Relaxed point defects in Si4Te5Se3 (I-4c2)

Each is one defect in a periodic cell, named by the atoms that it adds and removes. Nearby atoms may have rearranged, and its site needn't be the most stable one. Unless it was free, the lattice is the bulk crystal's, which may come from another functional.

Sb in place of one Te atom (SbSe12Si16Te19, charge -1), loosely relaxed in r2SCAN:
48
Lattice="-12.488 0 0 0 -12.488 0 -6.244 -6.244 10.221" pbc="T T T"
Te -3.275 -6.701 0.042
Te -5.767 -3.245 0.026
Te -12.015 -3.004 0.009
Te -2.964 -0.509 0.046
Te -9.19 -5.744 0.083
Si -11.287 -10.858 1.342
Si -5.129 -7.844 1.346
Si -7.341 -4.637 1.396
Si -1.091 -1.588 1.384
Se -6.282 -12.519 2.447
Se -12.53 -6.195 2.433
Sb -9.803 -9.169 2.47
Te -3.697 -9.494 2.616
Te -8.809 -3.072 2.724
Te -2.57 -3.148 2.71
Te -12.432 -12.467 2.941
Te -6.23 -6.268 2.977
Si -11.422 -7.747 3.767
Si -7.301 -13.954 3.928
Si -5.229 -11.046 3.867
Si -13.556 -4.773 3.894
Se -8.949 -12.907 5.136
Se -3.57 -12.082 5.077
Se -6.674 -9.81 5.115
Se -12.908 -8.935 5.067
Se -9.83 -6.664 5.06
Se -15.197 -5.827 5.124
Se -5.852 -15.175 5.196
Se -12.109 -3.548 5.168
Si -13.946 -7.323 6.311
Si -11.05 -5.237 6.319
Si -4.788 -13.509 6.369
Si -7.705 -11.444 6.359
Te -6.295 -6.385 7.216
Te -12.51 -12.374 7.285
Te -15.546 -8.837 7.541
Te -9.473 -16.242 7.585
Te -15.671 -15.007 7.589
Te -9.257 -9.907 7.597
Se -6.232 -12.452 7.813
Se -12.492 -6.294 7.775
Si -7.839 -17.697 8.838
Si -14.078 -13.544 8.88
Si -10.884 -11.329 8.912
Si -17.16 -7.411 8.864
Te -6.664 -15.854 10.097
Te -12.926 -15.426 10.13
Te -15.766 -18.323 10.198

Sb in place of one Te atom (SbSe12Si16Te19, charge +1), loosely relaxed in r2SCAN:
48
Lattice="-12.488 0 0 0 -12.488 0 -6.244 -6.244 10.221" pbc="T T T"
Te -0.595 -9.323 0.039
Te -2.869 -0.397 0.076
Te -3.354 -6.689 0.157
Sb -9.689 -12.467 0.602
Si -1.001 -1.704 1.138
Si -11.251 -10.517 1.164
Si -7.396 -4.721 1.294
Si -5.237 -7.866 1.389
Se -6.243 -12.53 2.443
Se -12.364 -6.105 2.436
Te -11.824 -12.745 2.539
Te -9.855 -9.091 2.643
Te -3.775 -9.461 2.693
Te -8.824 -3.153 2.668
Te -2.438 -3.036 2.696
Te -6.405 -6.307 2.987
Si -7.293 -14.009 3.859
Si -5.246 -11.071 3.925
Si -11.396 -7.571 3.921
Si -13.476 -4.719 3.885
Se -15.159 -5.812 4.998
Se -5.819 -15.254 5.067
Se -8.947 -12.979 5.074
Se -12.865 -8.866 5.085
Se -3.589 -12.094 5.152
Se -6.701 -9.854 5.181
Se -9.788 -6.591 5.23
Se -12.075 -3.5 5.208
Si -4.817 -13.613 6.334
Si -13.943 -7.236 6.298
Si -7.741 -11.527 6.356
Si -11.058 -5.148 6.444
Te -12.471 -12.542 7.223
Te -6.123 -6.021 7.272
Te -15.546 -8.742 7.505
Te -15.692 -15.108 7.567
Te -9.339 -10.028 7.578
Te -9.491 -16.118 7.694
Se -6.314 -12.632 7.78
Se -12.563 -6.218 7.826
Si -14.084 -13.636 8.834
Si -17.205 -7.391 8.842
Si -7.784 -17.522 8.901
Si -10.963 -11.427 8.901
Te -18.344 -9.39 9.877
Te -15.484 -12.017 10.135
Te -13.008 -15.505 10.178
Te -12.057 -9.541 10.189

Sb in place of one Te atom (SbSe12Si16Te19, atomic moments summing to 0.4 μB), relaxed in r2SCAN:
48
Lattice="-12.488 0 0 0 -12.488 0 -6.244 -6.244 10.221" pbc="T T T"
Te -9.222 -5.784 0.018
Sb -9.408 -12.064 0.083
Te -3.307 -6.712 0.068
Te -2.919 -0.459 0.059
Si -11.335 -10.876 1.34
Si -7.369 -4.653 1.322
Si -1.048 -1.589 1.344
Si -5.16 -7.836 1.384
Se -6.238 -12.476 2.439
Se -12.465 -6.222 2.43
Te -9.928 -9.23 2.647
Te -2.523 -3.175 2.634
Te -8.809 -2.977 2.557
Te -3.696 -9.445 2.674
Te -12.408 -12.502 2.964
Te -6.284 -6.227 2.974
Si -7.289 -13.937 3.87
Si -5.21 -11.026 3.9
Si -11.444 -7.677 3.889
Si -13.516 -4.771 3.869
Se -5.854 -15.194 5.119
Se -8.939 -12.905 5.088
Se -3.566 -12.089 5.109
Se -6.669 -9.803 5.149
Se -12.892 -8.924 5.126
Se -9.805 -6.641 5.127
Se -15.175 -5.829 5.056
Se -12.075 -3.549 5.142
Si -4.808 -13.551 6.348
Si -7.708 -11.461 6.349
Si -13.967 -7.29 6.324
Si -11.054 -5.203 6.371
Te -12.481 -12.513 7.24
Te -6.242 -6.195 7.233
Te -15.605 -8.811 7.463
Te -9.5 -16.172 7.629
Te -15.68 -15.062 7.561
Te -9.276 -9.951 7.596
Se -6.263 -12.517 7.798
Se -12.532 -6.251 7.796
Si -17.129 -7.328 8.833
Si -7.827 -17.603 8.87
Si -14.083 -13.6 8.861
Si -10.909 -11.396 8.867
Te -18.244 -9.204 10.132
Te -6.706 -15.757 10.202
Te -12.971 -15.447 10.195
Te -12.032 -9.533 10.157
